Relaxed surfaces of Fe2TiLa2Ca2SbKO12 (P-1)

Miller indices refer to the conventional cell with roughly a = 5.5 Å, b = 5.5 Å, c = 19.1 Å, alpha = 91.2°, beta = 97.8°, gamma = 89.9°. A slab's termination, or an adsorbate's site, needn't be the most stable one. Unless it was free, the lattice is the bulk crystal's, which may come from another functional.

A (100) slab (8 Ca, 8 Fe, 4 K, 8 La, 48 O, 4 Sb and 4 Ti atoms, net moment 20 μB), relaxed in r2SCAN with the first 34 atoms held:
84
Lattice="5.505 0 0 -0.4733 19.1087 0 0 0 27.2414" pbc="T T F"
Ca 2.488 12.36 11.451
O 3.939 3.206 11.715
Ti 5.066 13.947 11.755
O 2.233 10.218 11.984
La 2.137 16.047 11.994
O 5.447 0.899 12.171
Fe 5.047 17.987 12.291
O -0.385 15.966 12.41
La 2.925 0.818 12.587
O 2.829 6.647 12.597
Ti -0.004 2.918 12.826
O 1.123 13.659 12.867
Ca 2.574 4.504 13.13
O 3.908 13.602 13.288
O 0.154 4.584 13.483
K -0.086 7.193 13.479
O 1.107 18.119 13.522
Sb 2.546 9.732 13.823
O 4.479 9.857 13.835
O 3.857 18.066 13.88
O 1.565 2.301 13.953
O 4.328 2.292 14.315
Ca -0.239 11.929 14.305
O 2.358 15.695 14.373
Fe 2.32 13.677 14.459
O 2.16 11.594 14.595
La 4.897 15.653 14.786
Fe 2.299 17.613 15.025
La 0.175 0.464 15.263
O 2.912 4.523 15.454
Fe 2.752 2.44 15.59
O 2.714 0.422 15.676
Ca 5.311 4.188 15.744
O 0.744 13.825 15.734
O 4.272 14.609 8.087
O 4.118 18.582 8.64
Ca -0.098 12.891 8.926
O 2.127 12.734 9.027
Fe 2.64 14.506 9.02
O 2.154 16.463 8.975
O 4.566 3.19 9.101
La -0.4 16.463 9.152
Fe 2.498 18.293 9.584
La 0.104 1.204 9.806
O 2.647 1.202 9.984
Fe 2.987 3.187 10.076
O 2.483 5.1 10.058
Ca 0.046 4.861 10.288
O 0.675 14.614 10.358
Sb 2.446 7.012 10.719
O 0.769 18.029 10.703
O 0.514 7.013 10.837
O 3.474 14.57 10.766
K 5.122 9.586 11.138
O 4.909 12.25 11.06
O 3.447 17.922 11.195
O 1.166 3.138 11.335
Sb 2.506 6.394 16.15
O 3.507 13.791 16.094
O 0.729 17.208 16.124
O 0.597 6.223 16.28
O 3.549 17.204 16.639
K -0.214 8.991 16.725
O 1.188 2.68 16.782
O 4.88 11.632 16.817
Ca 2.557 11.518 16.937
O 4.035 2.322 17.079
Ti -0.167 13.33 17.231
O 2.457 9.272 17.494
La 2.377 15.251 17.613
Fe -0.228 17.134 17.758
O 5.447 0.126 17.929
O 4.878 15.188 17.916
La 2.447 19.094 18.023
O 2.814 6.059 18.106
O 1.383 13.131 18.177
Ti 0.278 2.068 18.302
Ca 2.978 3.654 18.528
O 1.392 17.147 18.733
K 0.13 6.021 19.136
Sb 2.784 8.201 19.073
O 1.879 1.772 19.162
O 5.096 3.438 19.218
O 4.639 8.298 19.155

A (11-1) slab (12 Ca, 12 Fe, 6 K, 12 La, 72 O, 6 Sb and 6 Ti atoms, net moment 30 μB), relaxed in r2SCAN with the first 54 atoms held:
126
Lattice="7.788 0 0 -2.4027 19.012 0 0 0 28.7252" pbc="T T F"
O 5.521 4.907 12.049
O 2.187 4.314 12.072
O 0.294 8.572 12.197
La 0.11 2.687 12.328
O 5.564 0.417 12.441
O 2.184 1.01 12.4
La 3.963 2.68 12.374
La 1.382 17.759 12.467
La 5.236 17.752 12.512
O 5.052 11.867 12.643
O -0.175 15.532 12.792
O 3.159 16.125 12.768
Ca 1.657 14.069 13.028
Ca 5.476 14.038 13.136
Sb 1.661 8.821 13.546
O 2.297 6.872 13.636
K 5.709 9.253 13.559
O 0.897 12.064 13.611
O -0.047 5.055 13.669
O 6.042 2.84 13.854
Fe 1.889 4.852 14.004
Ti 5.815 4.947 13.964
O -0.024 0.576 14.13
O 5.625 6.718 14.216
O 3.882 4.555 14.271
O -0.166 17.903 14.315
Fe 1.922 0.892 14.363
Fe 5.816 0.892 14.363
O 1.608 2.893 14.41
O 3.605 14.078 14.509
O 5.348 16.24 14.454
O 3.868 1.208 14.595
Fe -0.447 15.944 14.722
Ti 3.415 15.848 14.761
O 3.188 17.956 14.871
O 0.544 8.732 15.114
O -0.855 13.924 15.089
O 1.489 15.74 15.056
K 3.521 11.543 15.166
Sb -0.219 11.975 15.179
Ca 3.753 6.758 15.59
Ca -0.215 6.727 15.697
O 1.617 5.264 15.934
O 6.071 4.671 15.957
O 4.178 8.928 16.082
La 3.994 3.044 16.213
O 1.66 0.773 16.325
O 6.068 1.367 16.285
La 0.059 3.036 16.259
La 1.332 18.109 16.397
La 5.267 18.116 16.351
O 1.148 12.224 16.528
O 3.709 15.889 16.676
O -0.745 16.482 16.653
Ca 4.106 5.68 8.145
O 5.68 3.981 8.194
O 2.075 4.214 8.26
O 4.135 7.88 8.273
O 5.897 0.936 8.46
La 3.965 2.218 8.588
La -0.157 2.384 8.563
O 1.834 1.215 8.671
Sb 5.502 8.36 9.543
K 2.088 8.861 9.571
Ca 5.241 13.695 9.63
O 4.855 11.57 9.79
O 5.905 6.422 9.915
Ti 1.915 4.703 10.028
O 3.805 4.312 10.117
Fe 5.817 4.41 10.128
O 0.104 4.16 10.33
O 1.878 6.447 10.275
O -0.505 13.85 10.35
Fe 1.902 0.367 10.387
Fe 5.83 0.445 10.38
O 3.826 0.704 10.415
O 5.79 2.552 10.64
O 3.607 17.577 10.558
O 0.04 0.861 10.695
O 1.461 15.77 10.717
Ti -0.369 15.548 10.944
Fe 3.363 15.761 10.926
O -0.599 17.544 10.916
O 4.394 8.509 11.136
O 5.363 15.507 11.057
O 3.395 13.645 11.165
K -0.434 11.243 11.261
Sb 3.669 11.628 11.307
Ca -0.147 6.398 11.654
Ca 3.779 6.392 11.801
Ca 5.451 14.404 16.924
Ca 1.589 14.398 17.071
Sb 5.561 9.168 17.419
K 1.876 9.553 17.464
O 5.835 7.151 17.56
O 4.836 12.286 17.589
O 3.867 5.289 17.668
O 2.041 3.252 17.81
Fe 5.867 5.034 17.8
Ti 1.811 5.248 17.782
O 3.805 0.922 18.031
O -0.019 5.026 18.008
O 3.44 18.243 18.085
O 5.623 3.219 18.168
O 0.019 1.08 18.31
Fe 5.803 1.338 18.345
Fe 1.942 1.416 18.338
O 1.947 6.946 18.375
O -0.436 14.349 18.45
O 1.338 16.636 18.395
Fe 3.413 16.386 18.598
O 5.424 16.484 18.609
Ti -0.473 16.093 18.697
O 3.324 14.374 18.81
O 4.375 9.226 18.936
Ca 3.989 7.101 19.095
K -0.647 11.934 19.155
Sb 3.728 12.436 19.183
O 2.01 0.569 20.054
La 5.265 18.578 20.137
La 1.599 18.412 20.163
O 5.735 0.848 20.265
O 5.094 12.916 20.453
O -0.634 16.582 20.466
O 3.55 16.815 20.532
Ca 5.124 15.116 20.581
